Relaxed structures: In0.125Ga0.875As/Al0.25Ga0.75As on AlP0.75Sb0.25(001)

Each layer is strained to the substrate's lattice, and an alloy is one quasirandom cell.

Bulk Al0.25Ga0.75As, strained in its (001) plane (4 Al, 16 As and 12 Ga atoms), relaxed in r2SCAN+rVV10:
32
Lattice="7.9748 0 0 0 7.9748 0 0 0 11.3352" pbc="T T T"
Al 0 0.001 0.708
Ga 3.99 0 0.709
Ga 3.989 3.987 0.707
Ga 7.973 3.988 0.705
As 1.993 0 2.125
As 1.994 3.987 2.126
As 5.981 3.988 2.128
As 5.983 7.973 2.127
Al 1.995 1.993 3.54
Ga 5.979 1.993 3.546
Al 1.995 5.982 3.54
Ga 5.979 5.981 3.547
As 0.002 1.994 4.959
As 3.985 1.995 4.961
As 0.001 5.981 4.957
As 3.986 5.98 4.959
Ga 3.99 3.989 6.377
Ga 7.972 3.989 6.377
Ga 3.99 7.973 6.377
Ga 7.972 7.973 6.377
As 1.994 0.002 7.793
As 5.981 0 7.796
As 1.995 3.986 7.791
As 5.98 3.987 7.794
Al 1.992 1.995 9.209
Ga 5.981 1.995 9.21
Ga 1.993 5.979 9.206
Ga 5.981 5.979 9.208
As 0 1.992 10.626
As 3.987 1.994 10.625
As 3.988 5.981 10.625
As 7.974 5.983 10.625

A superlattice of the two layers (7 Al, 48 As, 37 Ga and 4 In atoms), relaxed in r2SCAN:
96
Lattice="7.9748 0 0 0 7.9748 0 0 0 34.303" pbc="T T T"
Ga 0.019 4.012 0.719
Ga 3.969 4.008 0.734
In 0.023 7.96 0.72
Ga 3.964 7.956 0.735
As 5.986 4.083 2.1
As 1.991 3.991 2.194
As 5.891 7.877 2.183
As 2.081 0.004 2.279
In 5.973 2.014 3.64
Ga 5.967 5.961 3.648
Ga 2.012 2.014 3.661
Ga 2.008 5.967 3.656
As 0.089 1.994 5.148
As 3.989 5.964 5.088
As 7.973 5.979 5.067
As 3.906 2.002 5.169
Ga 0.015 4.003 6.525
Ga 3.976 4.001 6.526
Ga 0.015 7.958 6.525
Ga 3.975 7.955 6.527
As 2.008 4 7.939
As 5.97 3.987 7.919
As 5.981 7.973 7.938
As 1.995 7.961 7.959
Ga 2.01 2.007 9.352
Ga 5.965 2.006 9.353
Ga 2.009 5.968 9.352
Ga 5.964 5.968 9.35
As 0.002 2.08 10.731
As 0.01 5.898 10.709
As 3.986 1.989 10.811
As 3.972 5.982 10.789
Ga 0.022 4.004 12.217
Ga 3.973 4 12.219
In 0.023 7.964 12.24
Ga 3.968 7.958 12.233
As 5.984 4.073 13.594
As 2 3.987 13.681
As 5.885 7.88 13.697
As 2.091 0.005 13.784
Ga 5.96 5.949 15.144
Ga 2.014 5.957 15.148
Ga 2.021 2.021 15.158
In 5.97 2.019 15.152
As 0 5.978 16.549
As 0.099 1.994 16.644
As 3.987 5.951 16.594
As 3.903 2.015 16.684
Ga 0.019 4.008 18.011
Al 0.021 7.953 18.005
Ga 3.972 7.951 18.018
Ga 3.97 4.005 18.064
As 5.993 3.99 19.429
As 1.989 7.95 19.45
As 5.987 7.971 19.41
As 1.982 4.008 19.471
Al 1.991 1.987 20.84
Ga 5.983 1.99 20.839
Ga 5.984 5.984 20.845
Al 1.992 5.985 20.881
As 0 1.991 22.257
As 3.987 1.994 22.253
As 3.997 5.981 22.267
As 7.966 5.983 22.271
Ga 3.994 0.002 23.676
Ga 7.968 0.001 23.676
Ga 3.994 3.986 23.675
Ga 7.968 3.986 23.675
As 1.991 0.004 25.083
As 5.983 0.002 25.09
As 1.993 3.985 25.086
As 5.981 3.985 25.094
Al 1.986 1.993 26.499
Ga 5.983 1.992 26.502
Ga 1.989 5.983 26.496
Ga 5.984 5.983 26.5
As 3.986 1.983 27.899
As 7.972 1.99 27.92
As 3.988 5.992 27.905
As 7.972 5.987 27.924
Ga 3.992 0.004 29.335
Al 7.969 0.006 29.345
Ga 3.991 3.984 29.288
Ga 7.968 3.986 29.332
As 2.018 3.978 30.71
As 5.954 3.987 30.73
As 1.994 0.013 30.751
As 5.977 0.004 30.77
Al 2.012 5.965 32.113
Al 2.014 2.014 32.159
Ga 5.953 2.014 32.176
Ga 5.95 5.965 32.166
As 0.003 2.091 33.531
As 0.02 5.891 33.489
As 3.977 1.996 33.631
As 3.953 5.98 33.59
